Relaxed structures from a DFT study of an ordered monolayer of the silanetriol C8H20O3Si (O-H* + R-Si(OH)3 → O-Si(OH)2R* + H2O, R = octyl) on hydroxylated α-Al2O3(0001), with 15.3 bridging OH per nm²

They can include metastable forms, forms that only their symmetry keeps from distorting, and reference structures, such as a clean host or a free molecule. Many lattices were held, and may come from another functional. Learned potentials proposed many of the starting structures, and made any amorphous part.

A free molecule (8 C, 20 H, 3 O and 1 Si atoms), relaxed in rev-vdW-DF2:
32
pbc="F F F"
O -0.68 0.121 -6.109
Si 0.295 0.081 -4.764
O 1.18 1.473 -4.877
O 1.3 -1.232 -4.751
C -0.66 -0.008 -3.172
C 0.212 0.046 -1.906
C -0.605 0.002 -0.614
C 0.255 0.022 0.65
C -0.56 -0.023 1.942
C 0.3 -0.025 3.206
C -0.514 -0.078 4.499
C 0.358 -0.088 5.753
H -1.189 -0.674 -6.336
H 0.957 2.075 -5.605
H 2.058 -1.226 -5.357
H -1.258 -0.939 -3.173
H -1.39 0.822 -3.166
H 0.924 -0.798 -1.917
H 0.826 0.964 -1.917
H -1.234 -0.909 -0.613
H -1.305 0.858 -0.596
H 0.953 -0.836 0.628
H 0.888 0.93 0.647
H -1.249 0.842 1.97
H -1.202 -0.924 1.936
H 0.991 -0.889 3.176
H 0.94 0.877 3.215
H -1.201 0.787 4.53
H -1.157 -0.977 4.485
H 1.029 -0.962 5.761
H 0.988 0.814 5.804
H -0.249 -0.124 6.671

A slab (7 Al, 8 C, 21 H, 14 O and 1 Si atoms), relaxed in rev-vdW-DF2 with the first 5 atoms held:
51
Lattice="4.4914 -1.5559 0 -0.8983 4.6676 0 0 0 42" pbc="T T F"
Al 0.001 0 1
O 2.917 -0.966 1.137
O 1.299 1.069 1.137
O 3.871 1.453 1.137
Al 0.899 2.593 2.002
Al 2.696 0.52 2.3
O -0.218 1.626 3.303
O 2.301 2.114 3.29
O 0.617 4.045 3.306
Al 4.49 -1.554 4.184
Al 0.901 2.594 4.637
O 1.136 0.973 5.499
O 3.852 1.676 5.513
O 2.224 3.571 5.503
Al 2.706 0.503 6.422
Al 0.008 0.005 6.799
O 1.587 -0.439 7.536
H 0.34 2.318 7.487
O 4.143 0.059 7.589
O 2.581 2.076 7.924
H 1.847 -0.491 8.496
H 0.165 1.286 9.182
Si 2.219 2.075 9.54
O 0.905 1.135 9.83
O 1.744 3.666 9.806
H 1.163 3.809 10.577
H 3.933 0.79 10.894
C 3.332 1.701 11.009
H -0.493 4.128 11.108
H 1.72 0.843 12.231
C 2.506 1.617 12.308
H 1.962 2.569 12.478
H 3.813 0.311 13.44
C 3.372 1.324 13.537
H -0.261 3.582 13.559
H 1.718 0.762 14.818
C 2.6 1.433 14.851
H 2.192 2.46 14.944
H 3.823 0.072 16.011
C 3.438 1.109 16.087
H -0.158 3.319 16.104
H 1.771 0.622 17.382
C 2.668 1.273 17.398
H 2.284 2.311 17.467
H 3.877 -0.081 18.574
C 3.502 0.958 18.64
H -0.09 3.159 18.645
C 2.726 1.145 19.946
H 1.844 0.483 19.982
H 2.363 2.183 20.046
H 3.351 0.921 20.825

A slab (7 Al, 8 C, 21 H, 14 O and 1 Si atoms), relaxed in rev-vdW-DF2 with the first 5 atoms held:
51
Lattice="4.4914 -1.5559 0 -0.8983 4.6676 0 0 0 42" pbc="T T F"
Al 0.001 0 1
O 2.917 -0.966 1.137
O 1.299 1.069 1.137
O 3.871 1.453 1.137
Al 0.899 2.593 2.002
Al 2.696 0.52 2.3
O -0.217 1.625 3.303
O 2.301 2.114 3.289
O 0.617 4.044 3.306
Al 4.491 -1.555 4.185
Al 0.901 2.593 4.636
O 1.135 0.972 5.498
O 3.851 1.674 5.512
O 2.224 3.57 5.502
Al 2.705 0.502 6.422
Al 0.006 0.001 6.799
O 1.586 -0.442 7.534
H 0.339 2.313 7.486
O 4.141 0.055 7.588
O 2.579 2.073 7.924
H 1.85 -0.498 8.493
H 0.163 1.281 9.177
Si 2.215 2.072 9.541
O 0.901 1.13 9.827
O 1.735 3.661 9.809
H 1.122 3.794 10.556
H 3.927 0.781 10.889
C 3.33 1.694 11.006
H -0.493 4.119 11.108
H 1.689 0.876 12.223
C 2.509 1.612 12.31
H 2.013 2.584 12.507
H 3.781 0.225 13.381
C 3.378 1.249 13.517
H -0.23 3.474 13.549
H 1.724 0.706 14.811
C 2.631 1.343 14.846
H 2.265 2.38 14.981
H 3.849 -0.087 15.927
C 3.484 0.952 16.053
H -0.1 3.144 16.077
H 1.865 0.405 17.382
C 2.747 1.076 17.386
H 2.344 2.103 17.488
H 4.06 -0.255 18.476
C 3.628 0.757 18.594
H -0.002 3.007 18.602
C 2.882 0.848 19.926
H 2.067 0.106 19.976
H 2.429 1.846 20.057
H 3.553 0.668 20.78

A slab (7 Al, 8 C, 21 H, 14 O and 1 Si atoms), relaxed in rev-vdW-DF2 with the first 5 atoms held:
51
Lattice="4.4914 -1.5559 0 -0.8983 4.6676 0 0 0 42" pbc="T T F"
Al 0.001 0 1
O 2.917 -0.966 1.137
O 1.299 1.069 1.137
O 3.871 1.453 1.137
Al 0.899 2.593 2.002
Al 2.695 0.518 2.301
O -0.215 1.625 3.303
O 2.297 2.111 3.304
O 0.613 4.046 3.29
Al 0 0.001 4.18
Al 0.9 2.594 4.639
O 3.085 -1.054 5.496
O 1.116 0.938 5.506
O -0.611 3.237 5.514
Al 2.688 0.527 6.458
Al 3.586 3.11 6.772
O 2.359 2.036 7.538
H 0.451 2.12 7.49
O 4.113 0.028 7.592
O 1.457 -0.339 7.885
H 2.415 2.036 8.523
H 3.9 0.552 9.142
Si 0.542 3.993 9.52
O 3.891 1.294 9.812
O 2.039 3.309 9.777
H 2.169 2.934 10.666
H 0.388 1.211 10.853
C 1.218 0.503 10.972
H 2.152 1.075 11.053
H -0.706 3.671 12.216
C 1.046 -0.296 12.281
H 1.034 3.727 12.458
H -0.086 1.179 13.396
C 0.858 0.608 13.503
H 1.667 1.365 13.53
C 0.852 -0.169 14.82
H 3.663 2.158 14.783
H 0.916 3.958 14.923
H 4.14 -0.343 15.978
C 0.632 0.708 16.053
H 1.387 1.519 16.066
H 1.695 -0.572 17.434
C 0.708 -0.073 17.365
H 3.553 2.221 17.351
H 3.988 -0.284 18.548
C 0.491 0.79 18.607
H 1.226 1.618 18.608
C 0.606 -0.002 19.909
H 3.456 2.295 19.944
H 1.604 -0.462 20.005
H 0.444 0.637 20.791

A slab (21 Al, 16 C, 45 H, 40 O and 2 Si atoms), relaxed in rev-vdW-DF2 with the first 15 atoms held:
124
Lattice="2.6948 7.7793 0 -5.3896 6.2234 0 0 0 42" pbc="T T F"
Al -0.897 4.668 1
Al -5.389 6.224 1
Al -1.796 9.335 1
O -0.621 3.009 1.137
O -2.472 5.258 1.137
O 0.401 5.737 1.137
O -4.091 7.293 1.137
O -1.519 7.677 1.137
O 1.121 8.369 1.137
O -3.37 9.925 1.137
O -0.498 10.404 1.137
O -2.417 12.344 1.137
Al 0.899 2.594 2.002
Al -3.592 4.149 2.002
Al 0.001 7.261 2.002
Al -2.695 6.742 2.299
Al 0.898 9.853 2.301
Al -3.592 11.411 2.299
O -0.217 1.618 3.306
O -2.195 3.67 3.3
O 0.617 4.045 3.284
O -3.873 5.604 3.296
O -1.119 6.295 3.3
O 1.398 6.783 3.302
O -3.093 8.326 3.304
O -0.287 8.711 3.303
O -2.011 10.96 3.301
Al -0.893 4.671 4.163
Al -5.385 6.218 4.184
Al -1.803 9.336 4.183
Al -3.585 4.154 4.643
Al -0.009 7.267 4.646
Al -4.491 8.806 4.639
O -0.622 3.234 5.476
O -2.301 5.172 5.518
O 0.218 5.626 5.486
O -4.284 7.178 5.539
O 1.288 8.267 5.529
O -3.191 9.814 5.476
O -0.675 10.272 5.497
O -2.414 12.579 5.494
O -1.51 7.888 5.552
Al -1.8 2.091 6.435
Al -3.586 11.412 6.407
Al -2.712 6.748 6.515
Al -0.892 4.666 6.733
Al 2.666 7.782 6.787
Al -1.798 9.336 6.779
O -0.416 1.575 7.617
O -2.089 3.587 7.554
O 0.643 4.202 7.634
O 1.512 6.656 7.645
H -3.892 8.592 7.644
O -2.198 10.915 7.568
H -1.406 11.5 7.572
O -1.283 6.192 7.691
H -0.501 6.799 7.737
O -2.961 8.261 7.685
O -3.931 5.849 7.817
O -0.354 8.961 7.879
H -1.909 3.325 8.483
H 0.75 4.553 8.536
H 1.905 6.369 8.506
H -0.566 1.704 8.57
H -1.775 5.522 9.167
H -2.584 9.255 9.45
Si -3.909 5.722 9.484
Si -0.397 9.102 9.539
O -2.384 5.196 9.897
H -4.238 8.164 9.91
H -2.131 11.386 9.921
O -1.991 2.481 10.019
H 0.914 7.069 10.049
O -1.897 9.645 10.039
O -2.317 12.364 9.964
H -2.225 3.416 10.262
H -0.818 6.843 10.271
C -4.434 7.23 10.46
C 0.011 7.545 10.459
H -0.142 0.942 10.561
H -2.778 7.673 11.797
C -3.825 7.333 11.877
C 0.189 7.665 11.985
H 1.247 5.793 12.055
H -3.197 5.292 12.216
H 1.053 8.314 12.22
H -0.486 5.65 12.379
H -4.36 8.13 12.43
H -0.692 8.15 12.446
C 0.405 6.274 12.591
C -3.866 6.036 12.688
H -2.184 13.376 12.654
H -3.487 10.68 13.989
C -3.436 6.218 14.143
C 0.699 6.246 14.091
H -2.529 6.853 14.187
H 0.197 4.155 14.339
H -2.305 4.388 14.314
H 1.544 6.925 14.317
C 1.04 4.835 14.575
H -0.169 6.638 14.656
H -4.219 6.77 14.699
H -1.323 11.989 14.709
C -3.148 4.885 14.835
H -2.741 9.23 15.905
C 1.364 4.735 16.065
H -4.433 8.842 16.221
C -2.819 5.012 16.32
H -3.207 11.663 16.312
H -1.535 3.28 16.448
H -1.995 5.742 16.454
C -3.623 9.546 16.492
H 0.489 5.066 16.657
H -0.538 10.725 16.8
H -3.691 5.438 16.855
C -2.425 3.683 16.966
C -3.32 9.427 17.985
H -3.019 8.403 18.257
H -2.502 10.106 18.28
C -2.139 3.806 18.462
H 1.187 3.466 18.59
H -1.322 4.522 18.651
H -1.849 2.841 18.903
H -3.027 4.17 19.005

A slab (21 Al, 16 C, 45 H, 40 O and 2 Si atoms), relaxed in rev-vdW-DF2 with the first 15 atoms held:
124
Lattice="1.7966 12.4468 0 -4.4914 1.5559 0 0 0 42" pbc="T T F"
Al -4.49 1.556 1
Al -0.897 4.668 1
Al -1.796 9.335 1
O -1.574 0.59 1.137
O -3.192 2.625 1.137
O -0.621 3.009 1.137
O -2.472 5.258 1.137
O 0.401 5.737 1.137
O -1.519 7.677 1.137
O 1.121 8.369 1.137
O -0.498 10.404 1.137
O -2.417 12.344 1.137
Al -3.592 4.149 2.002
Al 0.001 7.261 2.002
Al -0.897 11.929 2.002
Al -1.796 2.075 2.298
Al -2.694 6.744 2.3
Al 0.899 9.853 2.3
O -0.218 1.622 3.304
O -2.197 3.664 3.294
O -3.877 5.603 3.292
O -1.11 6.293 3.299
O -3.09 8.338 3.294
O -0.281 8.712 3.302
O -2.014 10.963 3.301
O 0.504 11.45 3.303
O -1.18 13.379 3.3
Al -4.49 1.557 4.178
Al -0.899 4.669 4.173
Al -1.796 9.335 4.179
Al -3.59 4.155 4.636
Al 0.001 7.262 4.649
Al -0.896 11.927 4.642
O -1.407 0.488 5.529
O -3.379 2.5 5.504
O -0.623 3.234 5.494
O -2.277 5.158 5.469
O 0.24 5.635 5.518
O -1.541 7.89 5.51
O -3.174 9.81 5.507
O -0.677 10.291 5.49
O -2.41 12.57 5.525
Al -1.813 2.1 6.448
Al 0.902 9.853 6.445
Al -2.677 6.724 6.457
Al -4.489 1.56 6.77
Al -0.896 4.686 6.759
Al -1.804 9.33 6.769
O -0.38 1.597 7.597
O -2.048 3.59 7.582
H -4.16 3.845 7.597
O -3.845 5.743 7.613
O -1.3 6.2 7.645
O -0.239 8.913 7.564
O 0.598 11.381 7.631
H -1.362 11.48 7.625
H -0.573 6.857 7.683
O -2.165 10.902 7.666
O -2.867 8.234 7.829
O -3.034 1.207 7.855
H -2.279 3.57 8.536
H -0.085 8.623 8.492
H 0.803 11.112 8.544
H -3.687 5.912 8.558
H -0.835 1.281 8.968
H -1.701 10.194 9.39
Si -2.891 1.338 9.519
Si -2.87 8.348 9.484
O 0.146 7.504 9.795
O -1.308 1.071 9.859
H -2.619 11.861 9.86
O -3.109 2.923 10.017
H -2.072 6.062 10.004
O -1.719 9.425 10.012
H -4.035 3.129 10.281
H -0.043 4.065 10.461
C -2.681 6.812 10.536
C -2.234 12.674 10.501
H 0.024 8.099 10.557
H 1.383 11.733 10.772
C 0.588 4.598 11.203
H -2.019 7.169 11.352
H -0.84 11.339 11.516
H -0.074 5.361 11.651
H -2.676 4.497 11.823
H 1.104 9.21 11.756
C -1.658 12.032 11.775
H -0.66 2.289 12.12
C -3.432 5.164 12.275
H -1.221 12.806 12.433
C -2.759 11.266 12.518
C -0.034 2.748 12.91
H -1.531 9.559 12.988
H 1.061 10.425 13.03
H -2.904 5.731 13.067
H 0.539 7.328 13.15
H -3.283 2.558 13.166
H -0.719 3.379 13.508
C -2.275 10.201 13.498
C -3.929 3.204 13.792
H 0.683 12.728 13.76
C 1.07 7.776 14.017
H -2.239 7.571 14.44
H -1.751 10.674 14.35
C -0.474 0.786 14.511
H -3.256 3.663 14.543
H -0.19 5.382 14.55
H 0.324 8.413 14.53
H -1.843 13.115 14.847
C -2.984 8.208 14.955
H -1.149 1.436 15.1
C 0.341 5.787 15.433
H 0.333 10.723 15.385
C -2.541 13.741 15.432
H -2.984 5.545 15.839
H -2.461 8.64 15.831
H -0.391 6.425 15.961
C 0.921 11.292 16.124
H -3.719 1.808 16.191
C -3.719 6.194 16.343
H -0.083 4.009 16.637
H 0.212 11.891 16.721
H 1.4 10.566 16.799
H -3.247 6.573 17.264

A slab (21 Al, 16 C, 45 H, 40 O and 2 Si atoms), relaxed in rev-vdW-DF2 with the first 15 atoms held:
124
Lattice="2.6948 7.7793 0 -5.3896 6.2234 0 0 0 42" pbc="T T F"
Al -0.897 4.668 1
Al -5.389 6.224 1
Al -1.796 9.335 1
O -0.621 3.009 1.137
O -2.472 5.258 1.137
O 0.401 5.737 1.137
O -4.091 7.293 1.137
O -1.519 7.677 1.137
O 1.121 8.369 1.137
O -3.37 9.925 1.137
O -0.498 10.404 1.137
O -2.417 12.344 1.137
Al 0.899 2.594 2.002
Al -3.592 4.149 2.002
Al 0.001 7.261 2.002
Al -1.797 2.073 2.3
Al -2.695 6.742 2.299
Al -3.592 11.411 2.299
O -0.216 1.617 3.307
O -2.196 3.671 3.298
O 0.617 4.045 3.283
O -3.875 5.604 3.297
O -1.119 6.295 3.299
O 1.398 6.783 3.302
O -3.093 8.327 3.304
O -0.287 8.71 3.302
O -2.012 10.961 3.3
Al -0.893 4.67 4.16
Al -1.804 9.337 4.182
Al -2.691 13.997 4.186
Al -3.585 4.154 4.643
Al -0.009 7.267 4.645
Al -4.491 8.806 4.64
O -0.623 3.233 5.473
O -2.302 5.172 5.517
O 0.219 5.625 5.483
O -4.282 7.178 5.544
O 1.29 8.266 5.527
O -3.191 9.815 5.477
O -0.676 10.272 5.492
O -2.412 12.581 5.499
O -1.513 7.888 5.551
Al -1.801 2.087 6.431
Al -3.586 11.415 6.41
Al -2.711 6.751 6.518
Al -0.892 4.664 6.726
Al 2.668 7.783 6.794
Al -1.8 9.337 6.775
O -2.093 3.585 7.545
O -0.411 1.581 7.617
O 0.642 4.204 7.633
O 1.506 6.661 7.643
O -2.197 10.915 7.566
H -1.402 11.496 7.569
O -1.282 6.191 7.682
H -0.496 6.793 7.715
O -2.958 8.264 7.697
H -3.892 8.589 7.665
O -3.928 5.865 7.835
O -0.345 8.962 7.86
H -1.908 3.332 8.473
H 0.753 4.548 8.537
H 1.883 6.385 8.516
H -0.584 1.702 8.568
H -1.757 5.465 9.163
H -2.555 9.247 9.42
Si -3.882 5.687 9.497
Si -0.369 9.076 9.522
O -2.366 5.094 9.868
H -0.34 6.654 9.876
H -2.15 11.371 9.875
O -2.335 12.349 9.919
O -1.948 2.429 10.029
O -1.869 9.619 10.024
H -2.173 3.379 10.235
H 0.468 1.649 10.283
H 1.203 7.385 10.262
C 0.116 7.514 10.389
C -4.169 7.147 10.636
H -3.21 7.693 10.663
H -0.345 5.264 11.768
H -3.787 4.698 11.934
C -0.205 7.399 11.89
C -4.542 6.708 12.078
H -1.284 7.56 12.07
H 2.48 7.968 12.095
H 1.277 5.847 12.155
C 0.204 6.007 12.381
H 0.319 8.188 12.462
C -3.713 5.546 12.634
H -2.645 5.818 12.662
H -4.456 7.586 12.746
H -1.639 10.758 13.325
H -0.418 3.613 13.433
H -2.733 3.384 13.946
H 1.248 3.963 13.9
C -0.053 5.692 13.854
C -4.161 5.014 14.003
C 0.195 4.209 14.139
H -1.095 5.948 14.123
C -1.12 11.306 14.138
H -2.56 12.918 14.112
H 0.591 6.319 14.501
H -1.894 8.701 14.669
H -3.702 5.596 14.825
H -0.622 1.732 15.016
H -0.221 8.929 15.179
H -4.326 8.177 15.484
C -1.267 9.145 15.467
C -1.482 10.661 15.475
C -0.123 3.76 15.563
C 0.03 2.248 15.746
H -2.541 10.879 15.716
H -1.159 4.057 15.82
H 0.532 4.29 16.282
H -0.884 11.119 16.287
H -1.429 7.382 16.751
C -1.579 8.473 16.802
H -2.624 8.654 17.104
C -0.301 1.77 17.158
H -0.197 0.677 17.252
H -1.336 2.033 17.431
H -0.932 8.862 17.605
H 0.365 2.236 17.903

A slab (21 Al, 9 H and 36 O atoms), relaxed in rev-vdW-DF2 with the first 15 atoms held:
66
Lattice="2.6948 7.7793 0 -5.3896 6.2234 0 0 0 42" pbc="T T F"
Al -0.897 4.668 1
Al -5.389 6.224 1
Al -1.796 9.335 1
O -0.621 3.009 1.137
O -2.472 5.258 1.137
O 0.401 5.737 1.137
O -4.091 7.293 1.137
O -1.519 7.677 1.137
O 1.121 8.369 1.137
O -3.37 9.925 1.137
O -0.498 10.404 1.137
O -2.417 12.344 1.137
Al 0.899 2.594 2.002
Al -3.592 4.149 2.002
Al 0.001 7.261 2.002
Al -1.797 2.075 2.3
Al -2.694 6.743 2.301
Al -3.592 11.409 2.301
O -0.221 1.623 3.3
O -2.192 3.668 3.298
O 0.613 4.044 3.297
O -3.873 5.602 3.296
O -1.115 6.291 3.299
O 1.4 6.782 3.298
O -3.094 8.335 3.298
O -0.281 8.713 3.299
O -2.012 10.958 3.298
Al -0.898 4.669 4.181
Al -5.387 6.224 4.173
Al -1.796 9.335 4.182
Al 0.894 2.593 4.641
Al -3.586 4.148 4.641
Al -0.005 7.262 4.643
O -0.622 3.221 5.518
O -2.285 5.148 5.506
O 0.224 5.628 5.497
O -4.289 7.185 5.506
O -1.521 7.897 5.507
O 1.298 8.256 5.523
O -3.188 9.826 5.488
O -0.681 10.295 5.51
O -2.414 12.566 5.499
Al 0.891 9.852 6.449
Al -3.586 11.409 6.424
Al -2.691 6.746 6.467
Al -0.903 4.688 6.774
Al -1.836 9.334 6.779
Al -2.694 13.999 6.755
O 0.649 4.207 7.632
O -0.4 1.521 7.701
O -2.053 3.558 7.665
O -3.863 5.761 7.654
O -1.313 6.205 7.679
O 1.572 6.66 7.7
O -2.961 8.217 7.665
H -3.878 8.572 7.72
O -0.3 8.876 7.675
O -2.198 10.887 7.677
H -1.428 11.506 7.695
H -0.593 6.867 7.778
H -0.822 1.239 8.53
H 0.789 4.529 8.536
H -3.636 6.179 8.503
H 2.059 6.296 8.464
H -1.72 3.387 8.561
H -0.374 9.228 8.579
